Relaxed structures from a DFT study of Se at the Σ5 (210)[001] symmetric tilt grain boundary in fcc Cu

They can include metastable forms and reference structures, such as a clean host or a free molecule. Learned potentials proposed many of the starting structures, and made any amorphous part.

A slab (Cu180Se), relaxed in r2SCAN with the first 30 atoms held:
181
Lattice="10.727 0 0 3.5757 7.9954 0 0 0 36.25" pbc="T T F"
Cu 2.678 0.809 16.051
Cu 6.254 0.809 16.051
Cu 9.829 0.809 16.051
Cu 4.466 4.806 16.051
Cu 8.042 4.806 16.051
Cu 11.617 4.806 16.051
Cu 4.466 2.399 16.594
Cu 8.042 2.399 16.594
Cu 11.617 2.399 16.594
Cu 6.254 6.396 16.594
Cu 9.829 6.396 16.594
Cu 13.405 6.396 16.594
Cu 2.678 3.949 17.728
Cu 6.254 3.949 17.728
Cu 9.829 3.949 17.728
Cu 4.466 7.947 17.728
Cu 8.042 7.947 17.728
Cu 11.617 7.947 17.728
Cu 4.466 2.401 18.861
Cu 8.042 2.401 18.861
Cu 11.617 2.401 18.861
Cu 6.254 6.399 18.861
Cu 9.829 6.399 18.861
Cu 13.405 6.399 18.861
Cu 2.678 0.811 19.405
Cu 6.254 0.811 19.405
Cu 9.829 0.811 19.405
Cu 4.466 4.809 19.405
Cu 8.042 4.809 19.405
Cu 11.617 4.809 19.405
Cu 0.887 1.621 6.49
Cu 4.463 1.621 6.489
Cu 8.038 1.621 6.49
Cu 2.675 5.618 6.489
Cu 6.251 5.619 6.489
Cu 9.826 5.619 6.489
Cu 2.675 3.202 7.163
Cu 6.251 3.203 7.162
Cu 9.826 3.203 7.163
Cu 4.463 7.2 7.162
Cu 8.039 7.2 7.162
Cu 11.614 7.2 7.163
Cu 2.675 0.787 7.911
Cu 6.251 0.787 7.912
Cu 9.826 0.787 7.912
Cu 4.463 4.785 7.912
Cu 8.038 4.785 7.912
Cu 11.614 4.784 7.911
Cu 4.463 2.421 8.766
Cu 8.039 2.421 8.767
Cu 11.614 2.421 8.767
Cu 6.251 6.419 8.766
Cu 9.827 6.419 8.766
Cu 13.402 6.419 8.766
Cu 0.888 0.017 9.559
Cu 4.464 0.016 9.56
Cu 8.039 0.017 9.56
Cu 2.676 4.014 9.56
Cu 6.252 4.014 9.559
Cu 9.827 4.014 9.559
Cu 2.677 1.606 10.35
Cu 4.465 5.604 10.35
Cu 11.616 5.603 10.349
Cu 6.253 1.606 10.35
Cu 9.828 1.606 10.35
Cu 8.04 5.603 10.35
Cu 4.465 3.205 11.157
Cu 8.04 3.205 11.158
Cu 11.616 3.206 11.157
Cu 6.253 7.203 11.157
Cu 9.828 7.203 11.158
Cu 13.404 7.203 11.157
Cu 0.889 0.811 11.951
Cu 4.465 0.811 11.952
Cu 8.041 0.811 11.952
Cu 2.677 4.809 11.952
Cu 6.253 4.808 11.952
Cu 9.828 4.808 11.951
Cu 2.677 2.417 12.756
Cu 6.253 2.417 12.757
Cu 9.828 2.416 12.756
Cu 4.465 6.414 12.757
Cu 8.04 6.414 12.757
Cu 11.616 6.414 12.756
Cu 2.677 0.017 13.564
Cu 6.253 0.017 13.564
Cu 9.829 0.017 13.564
Cu 4.465 4.014 13.564
Cu 8.041 4.015 13.565
Cu 11.616 4.015 13.563
Cu 0.89 1.601 14.326
Cu 4.465 1.601 14.327
Cu 8.041 1.602 14.327
Cu 2.677 5.599 14.327
Cu 6.253 5.599 14.326
Cu 9.829 5.599 14.326
Cu 2.678 3.241 15.162
Cu 6.254 3.241 15.162
Cu 9.83 3.241 15.162
Cu 4.466 7.238 15.162
Cu 8.042 7.239 15.162
Cu 11.617 7.239 15.162
Cu 2.678 3.241 20.292
Cu 6.256 3.241 20.291
Cu 9.828 3.241 20.296
Cu 4.465 7.239 20.294
Cu 8.042 7.239 20.294
Cu 11.617 7.239 20.292
Cu 0.888 1.602 21.133
Cu 4.466 1.6 21.133
Cu 8.041 1.602 21.135
Cu 2.677 5.601 21.131
Cu 6.254 5.599 21.131
Cu 9.828 5.6 21.135
Cu 2.675 0.017 21.884
Cu 6.255 0.018 21.888
Cu 9.828 0.019 21.889
Cu 4.465 4.015 21.88
Cu 8.04 4.019 21.889
Cu 11.616 4.016 21.885
Cu 2.676 2.415 22.698
Cu 6.251 2.418 22.699
Cu 9.828 2.419 22.706
Cu 4.463 6.416 22.702
Cu 8.039 6.417 22.704
Cu 11.616 6.416 22.703
Cu 0.888 0.813 23.511
Cu 4.463 0.808 23.507
Cu 8.041 0.809 23.514
Cu 2.678 4.807 23.5
Cu 6.247 4.811 23.505
Cu 9.83 4.808 23.512
Cu 4.462 3.21 24.288
Cu 8.036 3.209 24.29
Cu 11.619 3.211 24.294
Cu 6.252 7.211 24.295
Cu 9.823 7.208 24.294
Cu 13.405 7.209 24.297
Cu 2.679 1.608 25.103
Cu 6.246 1.606 25.099
Cu 9.826 1.607 25.107
Cu 4.461 5.606 25.107
Cu 8.033 5.603 25.098
Cu 11.621 5.608 25.104
Cu 0.893 0.004 25.909
Cu 4.46 0.006 25.915
Cu 2.678 4.006 25.898
Cu 6.246 4 25.896
Cu 9.826 3.999 25.899
Cu 11.608 7.995 25.91
Cu 4.459 2.415 26.693
Cu 8.028 2.406 26.696
Cu 11.623 2.405 26.697
Cu 6.245 6.412 26.693
Cu 9.824 6.408 26.682
Cu 13.404 6.412 26.702
Cu 2.657 0.822 27.51
Cu 6.256 0.824 27.502
Cu 9.831 0.79 27.478
Cu 4.463 4.818 27.49
Cu 8.028 4.811 27.491
Cu 11.62 4.816 27.494
Cu 9.828 3.203 28.249
Cu 2.666 3.212 28.34
Cu 6.248 3.193 28.346
Cu 8.033 7.182 28.322
Cu 4.458 7.154 28.37
Cu 11.615 7.184 28.351
Cu 0.925 1.585 29.125
Cu 4.448 1.616 29.084
Cu 8.006 1.589 29.118
Cu 2.633 5.612 29.116
Cu 6.291 5.571 29.101
Cu 9.82 5.636 29.057
Cu 6.212 0.014 29.774
Cu 9.827 0.032 29.833
Cu 4.453 4.04 29.765
Cu 8.084 3.995 29.818
Cu 11.57 4.007 29.818
Cu 6.28 7.976 29.776
Se 9.831 2.385 30.722

A slab (Cu179Se), relaxed in r2SCAN with the first 30 atoms held:
180
Lattice="10.727 0 0 3.5757 7.9954 0 0 0 36.25" pbc="T T F"
Cu 2.678 0.809 16.051
Cu 6.254 0.809 16.051
Cu 9.829 0.809 16.051
Cu 4.466 4.806 16.051
Cu 8.042 4.806 16.051
Cu 11.617 4.806 16.051
Cu 4.466 2.399 16.594
Cu 8.042 2.399 16.594
Cu 11.617 2.399 16.594
Cu 6.254 6.396 16.594
Cu 9.829 6.396 16.594
Cu 13.405 6.396 16.594
Cu 2.678 3.949 17.728
Cu 6.254 3.949 17.728
Cu 9.829 3.949 17.728
Cu 4.466 7.947 17.728
Cu 8.042 7.947 17.728
Cu 11.617 7.947 17.728
Cu 4.466 2.401 18.861
Cu 8.042 2.401 18.861
Cu 11.617 2.401 18.861
Cu 6.254 6.399 18.861
Cu 9.829 6.399 18.861
Cu 13.405 6.399 18.861
Cu 2.678 0.811 19.405
Cu 6.254 0.811 19.405
Cu 9.829 0.811 19.405
Cu 4.466 4.809 19.405
Cu 8.042 4.809 19.405
Cu 11.617 4.809 19.405
Se 0.894 1.596 6.293
Cu 4.534 1.619 6.496
Cu 7.965 1.627 6.497
Cu 2.636 5.631 6.494
Cu 6.274 5.606 6.492
Cu 9.844 5.63 6.495
Cu 2.661 3.202 7.131
Cu 9.847 3.195 7.13
Cu 4.47 7.202 7.118
Cu 6.248 3.219 7.186
Cu 8.049 7.192 7.176
Cu 11.6 7.21 7.177
Cu 2.69 0.788 7.905
Cu 9.817 0.786 7.902
Cu 4.441 4.793 7.884
Cu 8.068 4.76 7.902
Cu 6.247 0.781 7.951
Cu 11.61 4.814 7.957
Cu 4.454 2.437 8.766
Cu 8.048 2.42 8.773
Cu 11.617 2.408 8.771
Cu 6.247 6.401 8.758
Cu 9.821 6.41 8.787
Cu 13.414 6.421 8.768
Cu 4.446 0.02 9.551
Cu 8.052 0.019 9.557
Cu 2.675 4.01 9.553
Cu 6.252 4.013 9.566
Cu 9.83 4.005 9.558
Cu 4.47 7.994 9.564
Cu 2.677 1.6 10.352
Cu 6.25 1.607 10.358
Cu 9.831 1.599 10.353
Cu 4.465 5.596 10.351
Cu 8.035 5.6 10.353
Cu 11.619 5.603 10.366
Cu 11.618 3.198 11.149
Cu 4.463 3.203 11.162
Cu 8.042 3.202 11.163
Cu 6.255 7.197 11.157
Cu 9.826 7.207 11.151
Cu 13.405 7.198 11.16
Cu 0.89 0.806 11.949
Cu 4.464 0.808 11.955
Cu 8.042 0.809 11.955
Cu 2.681 4.807 11.952
Cu 6.251 4.804 11.954
Cu 9.826 4.805 11.952
Cu 2.677 2.415 12.76
Cu 6.252 2.415 12.76
Cu 9.829 2.416 12.762
Cu 4.466 6.411 12.758
Cu 8.043 6.415 12.752
Cu 11.613 6.415 12.756
Cu 2.676 0.015 13.565
Cu 6.253 0.015 13.565
Cu 9.832 0.015 13.564
Cu 4.465 4.012 13.57
Cu 8.041 4.015 13.566
Cu 11.618 4.013 13.558
Cu 0.89 1.602 14.324
Cu 4.465 1.599 14.329
Cu 8.041 1.601 14.328
Cu 2.676 5.599 14.326
Cu 6.255 5.599 14.326
Cu 9.83 5.6 14.325
Cu 2.677 3.24 15.166
Cu 6.255 3.241 15.165
Cu 9.83 3.243 15.164
Cu 4.466 7.239 15.165
Cu 8.041 7.236 15.163
Cu 11.618 7.238 15.162
Cu 2.678 3.24 20.295
Cu 6.254 3.241 20.293
Cu 9.829 3.24 20.295
Cu 4.466 7.238 20.294
Cu 8.041 7.238 20.293
Cu 11.617 7.238 20.294
Cu 0.89 1.602 21.132
Cu 4.466 1.602 21.133
Cu 8.041 1.602 21.133
Cu 2.677 5.6 21.132
Cu 6.253 5.6 21.133
Cu 9.829 5.6 21.133
Cu 2.677 0.019 21.885
Cu 6.252 0.018 21.886
Cu 9.828 0.018 21.885
Cu 4.464 4.016 21.886
Cu 8.04 4.016 21.886
Cu 11.616 4.016 21.884
Cu 2.676 2.417 22.705
Cu 6.251 2.418 22.703
Cu 9.827 2.417 22.704
Cu 4.464 6.416 22.703
Cu 8.039 6.416 22.703
Cu 11.615 6.415 22.703
Cu 0.887 0.81 23.507
Cu 4.464 0.811 23.507
Cu 8.039 0.811 23.507
Cu 2.675 4.808 23.507
Cu 6.251 4.809 23.508
Cu 9.827 4.808 23.507
Cu 4.464 3.211 24.292
Cu 8.039 3.211 24.292
Cu 11.615 3.212 24.292
Cu 6.252 7.209 24.292
Cu 9.827 7.208 24.292
Cu 13.402 7.209 24.292
Cu 2.675 1.608 25.104
Cu 6.251 1.608 25.103
Cu 9.826 1.608 25.104
Cu 4.463 5.606 25.103
Cu 8.039 5.606 25.103
Cu 11.614 5.606 25.104
Cu 0.887 0.005 25.905
Cu 4.462 0.005 25.905
Cu 8.038 0.005 25.905
Cu 2.674 4.003 25.905
Cu 6.25 4.003 25.905
Cu 9.826 4.003 25.905
Cu 4.462 2.418 26.695
Cu 8.037 2.418 26.695
Cu 11.613 2.418 26.694
Cu 6.249 6.415 26.694
Cu 9.825 6.415 26.695
Cu 13.4 6.415 26.695
Cu 2.673 0.822 27.49
Cu 6.249 0.822 27.49
Cu 9.824 0.822 27.49
Cu 4.461 4.82 27.49
Cu 8.037 4.82 27.49
Cu 11.612 4.82 27.49
Cu 2.673 3.187 28.344
Cu 6.248 3.187 28.345
Cu 9.823 3.187 28.344
Cu 4.461 7.185 28.344
Cu 8.036 7.185 28.345
Cu 11.611 7.185 28.345
Cu 0.885 1.606 29.089
Cu 4.461 1.606 29.09
Cu 8.036 1.606 29.09
Cu 2.673 5.603 29.089
Cu 6.248 5.604 29.09
Cu 9.823 5.604 29.09
Cu 2.672 0.025 29.768
Cu 6.248 0.024 29.768
Cu 9.824 0.025 29.767
Cu 4.461 4.022 29.768
Cu 8.036 4.022 29.768
Cu 11.611 4.022 29.768

A slab (Cu180Se), relaxed in r2SCAN with the first 30 atoms held:
181
Lattice="10.727 0 0 3.5757 7.9954 0 0 0 36.25" pbc="T T F"
Cu 2.678 0.809 16.051
Cu 6.254 0.809 16.051
Cu 9.829 0.809 16.051
Cu 4.466 4.806 16.051
Cu 8.042 4.806 16.051
Cu 11.617 4.806 16.051
Cu 4.466 2.399 16.594
Cu 8.042 2.399 16.594
Cu 11.617 2.399 16.594
Cu 6.254 6.396 16.594
Cu 9.829 6.396 16.594
Cu 13.405 6.396 16.594
Cu 2.678 3.949 17.728
Cu 6.254 3.949 17.728
Cu 9.829 3.949 17.728
Cu 4.466 7.947 17.728
Cu 8.042 7.947 17.728
Cu 11.617 7.947 17.728
Cu 4.466 2.401 18.861
Cu 8.042 2.401 18.861
Cu 11.617 2.401 18.861
Cu 6.254 6.399 18.861
Cu 9.829 6.399 18.861
Cu 13.405 6.399 18.861
Cu 2.678 0.811 19.405
Cu 6.254 0.811 19.405
Cu 9.829 0.811 19.405
Cu 4.466 4.809 19.405
Cu 8.042 4.809 19.405
Cu 11.617 4.809 19.405
Cu 0.887 1.621 6.489
Cu 4.462 1.621 6.49
Cu 8.038 1.621 6.49
Cu 2.675 5.618 6.489
Cu 6.25 5.618 6.49
Cu 9.826 5.618 6.489
Cu 2.675 3.202 7.163
Cu 6.25 3.202 7.163
Cu 9.826 3.202 7.162
Cu 4.462 7.2 7.163
Cu 8.038 7.2 7.163
Cu 11.614 7.2 7.163
Cu 2.674 0.787 7.911
Cu 6.25 0.786 7.912
Cu 9.826 0.786 7.911
Cu 4.462 4.784 7.912
Cu 8.038 4.784 7.912
Cu 11.614 4.784 7.911
Cu 4.463 2.42 8.767
Cu 8.039 2.42 8.767
Cu 11.614 2.42 8.766
Cu 6.25 6.418 8.767
Cu 9.826 6.418 8.766
Cu 13.402 6.418 8.767
Cu 0.887 0.016 9.56
Cu 4.463 0.016 9.559
Cu 8.039 0.016 9.56
Cu 2.675 4.014 9.559
Cu 6.251 4.014 9.56
Cu 9.827 4.014 9.559
Cu 2.676 1.606 10.349
Cu 9.828 1.606 10.35
Cu 8.04 5.603 10.35
Cu 11.616 5.603 10.35
Cu 6.252 1.605 10.35
Cu 4.464 5.603 10.35
Cu 4.464 3.205 11.157
Cu 8.04 3.205 11.157
Cu 11.616 3.205 11.157
Cu 6.252 7.203 11.158
Cu 9.828 7.203 11.156
Cu 13.404 7.203 11.158
Cu 0.889 0.811 11.952
Cu 4.464 0.811 11.952
Cu 8.04 0.811 11.951
Cu 2.676 4.809 11.952
Cu 6.252 4.809 11.952
Cu 9.828 4.809 11.951
Cu 2.676 2.416 12.756
Cu 6.252 2.417 12.756
Cu 9.828 2.417 12.756
Cu 4.464 6.414 12.757
Cu 8.04 6.414 12.756
Cu 11.616 6.415 12.756
Cu 2.677 0.017 13.565
Cu 6.253 0.017 13.563
Cu 9.828 0.017 13.564
Cu 4.464 4.015 13.563
Cu 8.04 4.015 13.563
Cu 11.616 4.015 13.563
Cu 0.889 1.601 14.327
Cu 4.465 1.602 14.326
Cu 8.041 1.602 14.326
Cu 2.677 5.599 14.327
Cu 6.253 5.599 14.326
Cu 9.828 5.6 14.326
Cu 2.678 3.24 15.162
Cu 6.254 3.241 15.162
Cu 9.83 3.241 15.161
Cu 4.466 7.238 15.162
Cu 8.042 7.238 15.161
Cu 11.617 7.238 15.162
Cu 2.677 3.242 20.294
Cu 6.255 3.24 20.296
Cu 9.83 3.241 20.295
Cu 4.466 7.239 20.292
Cu 8.041 7.239 20.294
Cu 11.617 7.238 20.296
Cu 0.891 1.603 21.134
Cu 4.463 1.603 21.132
Cu 8.042 1.603 21.133
Cu 2.677 5.6 21.13
Cu 6.254 5.6 21.131
Cu 9.829 5.601 21.131
Cu 2.676 0.019 21.887
Cu 6.253 0.021 21.884
Cu 9.829 0.02 21.886
Cu 4.464 4.017 21.886
Cu 8.043 4.019 21.887
Cu 11.615 4.018 21.892
Cu 2.673 2.419 22.703
Cu 6.252 2.419 22.703
Cu 9.831 2.418 22.703
Cu 4.464 6.416 22.698
Cu 8.039 6.418 22.7
Cu 11.618 6.416 22.704
Cu 0.887 0.81 23.512
Cu 4.461 0.814 23.506
Cu 8.043 0.813 23.506
Cu 2.676 4.812 23.503
Cu 6.251 4.81 23.504
Cu 9.829 4.815 23.508
Cu 4.46 3.213 24.291
Cu 8.043 3.211 24.288
Cu 11.615 3.209 24.301
Cu 6.247 7.21 24.294
Cu 9.828 7.211 24.284
Cu 13.407 7.211 24.294
Cu 2.67 1.609 25.108
Cu 6.252 1.61 25.1
Cu 9.832 1.608 25.11
Cu 4.463 5.61 25.1
Cu 8.035 5.611 25.102
Cu 11.62 5.61 25.109
Cu 0.888 0.01 25.92
Cu 4.459 0.008 25.893
Cu 8.042 0.008 25.897
Cu 2.672 4.009 25.895
Cu 6.251 4.008 25.895
Cu 9.829 4.008 25.892
Cu 4.459 2.422 26.686
Cu 8.041 2.421 26.686
Cu 11.613 2.409 26.732
Cu 6.248 6.427 26.702
Cu 9.826 6.421 26.685
Cu 13.403 6.426 26.704
Cu 2.675 0.821 27.514
Cu 6.25 0.822 27.473
Cu 9.824 0.816 27.515
Cu 4.465 4.827 27.483
Cu 8.04 4.824 27.478
Cu 11.607 4.821 27.488
Cu 2.677 3.207 28.328
Cu 6.252 3.192 28.33
Cu 9.819 3.204 28.324
Cu 4.465 7.193 28.347
Cu 8.031 7.199 28.336
Cu 11.616 7.19 28.346
Cu 4.474 1.609 29.065
Cu 8.024 1.604 29.066
Cu 0.886 1.673 29.149
Cu 2.671 5.597 29.072
Cu 6.268 5.594 29.073
Cu 9.809 5.616 29.076
Cu 6.246 0.028 29.759
Cu 4.47 4.022 29.755
Cu 8.039 4.015 29.76
Cu 11.601 4.075 29.777
Cu 6.314 7.98 29.853
Cu 13.339 7.979 29.852
Se 0.887 0.43 31.177

A slab (Cu179Se), relaxed in r2SCAN with the first 30 atoms held:
180
Lattice="10.727 0 0 3.5757 7.9954 0 0 0 36.25" pbc="T T F"
Cu 2.678 0.809 16.051
Cu 6.254 0.809 16.051
Cu 9.829 0.809 16.051
Cu 4.466 4.806 16.051
Cu 8.042 4.806 16.051
Cu 11.617 4.806 16.051
Cu 4.466 2.399 16.594
Cu 8.042 2.399 16.594
Cu 11.617 2.399 16.594
Cu 6.254 6.396 16.594
Cu 9.829 6.396 16.594
Cu 13.405 6.396 16.594
Cu 2.678 3.949 17.728
Cu 6.254 3.949 17.728
Cu 9.829 3.949 17.728
Cu 4.466 7.947 17.728
Cu 8.042 7.947 17.728
Cu 11.617 7.947 17.728
Cu 4.466 2.401 18.861
Cu 8.042 2.401 18.861
Cu 11.617 2.401 18.861
Cu 6.254 6.399 18.861
Cu 9.829 6.399 18.861
Cu 13.405 6.399 18.861
Cu 2.678 0.811 19.405
Cu 6.254 0.811 19.405
Cu 9.829 0.811 19.405
Cu 4.466 4.809 19.405
Cu 8.042 4.809 19.405
Cu 11.617 4.809 19.405
Cu 4.477 1.62 6.511
Cu 8.026 1.617 6.51
Cu 2.671 5.612 6.501
Cu 6.25 5.618 6.496
Cu 9.829 5.633 6.502
Cu 2.679 3.204 7.196
Cu 6.255 3.206 7.174
Cu 9.815 3.214 7.194
Cu 4.459 7.173 7.212
Cu 8.026 7.211 7.172
Cu 11.628 7.208 7.175
Cu 2.642 0.801 7.909
Cu 6.252 0.78 7.929
Cu 9.858 0.804 7.908
Cu 4.464 4.775 7.919
Cu 8.038 4.796 7.92
Cu 11.612 4.784 7.923
Cu 11.611 2.396 8.703
Cu 4.457 2.416 8.771
Cu 8.046 2.421 8.771
Cu 6.252 6.422 8.772
Cu 9.828 6.424 8.777
Cu 13.398 6.425 8.774
Cu 0.888 0.029 9.549
Cu 4.458 0.017 9.567
Cu 8.044 0.02 9.568
Cu 2.662 4.013 9.56
Cu 6.251 4.015 9.565
Cu 9.839 4.013 9.562
Cu 2.667 1.609 10.346
Cu 9.837 1.61 10.348
Cu 6.252 1.609 10.351
Cu 4.461 5.604 10.353
Cu 8.04 5.604 10.352
Cu 11.617 5.611 10.357
Cu 4.458 3.205 11.155
Cu 8.045 3.206 11.155
Cu 11.616 3.205 11.153
Cu 6.247 7.204 11.159
Cu 9.827 7.208 11.164
Cu 13.409 7.207 11.162
Cu 0.889 0.811 11.949
Cu 9.83 4.812 11.95
Cu 4.46 0.812 11.952
Cu 8.044 0.814 11.952
Cu 2.675 4.81 11.953
Cu 6.252 4.807 11.953
Cu 2.674 2.417 12.757
Cu 6.252 2.417 12.755
Cu 9.831 2.418 12.757
Cu 4.464 6.413 12.761
Cu 8.039 6.415 12.758
Cu 11.618 6.419 12.76
Cu 2.675 0.017 13.567
Cu 6.252 0.02 13.565
Cu 9.829 0.02 13.567
Cu 4.463 4.013 13.562
Cu 8.042 4.015 13.562
Cu 11.615 4.016 13.563
Cu 0.89 1.603 14.326
Cu 4.463 1.602 14.326
Cu 8.041 1.602 14.326
Cu 2.676 5.599 14.328
Cu 6.253 5.598 14.327
Cu 9.828 5.6 14.326
Cu 2.678 3.241 15.164
Cu 6.254 3.241 15.161
Cu 9.83 3.242 15.163
Cu 4.466 7.239 15.165
Cu 8.041 7.239 15.162
Cu 11.617 7.239 15.164
Cu 2.677 3.242 20.294
Cu 6.255 3.241 20.296
Cu 9.83 3.241 20.296
Cu 4.466 7.24 20.292
Cu 8.041 7.239 20.293
Cu 11.617 7.239 20.296
Cu 0.891 1.603 21.134
Cu 4.463 1.603 21.132
Cu 8.042 1.604 21.133
Cu 2.677 5.6 21.129
Cu 6.254 5.601 21.131
Cu 9.83 5.601 21.131
Cu 2.676 0.019 21.887
Cu 6.252 0.022 21.885
Cu 9.829 0.02 21.886
Cu 4.464 4.017 21.886
Cu 8.043 4.019 21.888
Cu 11.615 4.018 21.891
Cu 2.673 2.42 22.704
Cu 6.251 2.42 22.703
Cu 9.831 2.418 22.703
Cu 4.464 6.417 22.698
Cu 8.039 6.419 22.7
Cu 11.618 6.417 22.704
Cu 0.887 0.811 23.512
Cu 4.461 0.815 23.506
Cu 8.043 0.814 23.506
Cu 2.675 4.813 23.503
Cu 6.251 4.811 23.504
Cu 9.829 4.816 23.508
Cu 4.46 3.214 24.291
Cu 8.043 3.212 24.288
Cu 11.615 3.21 24.301
Cu 6.247 7.211 24.294
Cu 9.828 7.212 24.285
Cu 13.407 7.211 24.294
Cu 2.67 1.61 25.109
Cu 6.252 1.611 25.1
Cu 9.832 1.609 25.11
Cu 4.463 5.611 25.1
Cu 8.035 5.612 25.102
Cu 11.62 5.61 25.11
Cu 0.888 0.011 25.92
Cu 4.459 0.009 25.893
Cu 8.042 0.009 25.897
Cu 2.672 4.01 25.894
Cu 6.251 4.009 25.894
Cu 9.829 4.009 25.892
Cu 4.459 2.423 26.686
Cu 8.041 2.422 26.686
Cu 11.613 2.41 26.732
Cu 6.248 6.428 26.702
Cu 9.825 6.422 26.686
Cu 13.403 6.427 26.704
Cu 2.675 0.822 27.515
Cu 6.249 0.823 27.474
Cu 9.824 0.817 27.516
Cu 4.465 4.828 27.482
Cu 8.04 4.825 27.478
Cu 11.607 4.822 27.488
Cu 2.676 3.208 28.328
Cu 6.252 3.193 28.33
Cu 9.819 3.205 28.325
Cu 4.465 7.195 28.347
Cu 8.03 7.2 28.337
Cu 11.616 7.191 28.346
Cu 4.474 1.61 29.066
Cu 8.024 1.606 29.066
Cu 0.886 1.674 29.149
Cu 2.671 5.599 29.072
Cu 6.267 5.595 29.073
Cu 9.809 5.617 29.076
Cu 6.245 0.029 29.759
Cu 4.47 4.023 29.755
Cu 8.039 4.017 29.76
Cu 11.601 4.076 29.777
Cu 6.314 7.981 29.853
Cu 13.34 7.98 29.853
Se 0.887 0.433 31.177
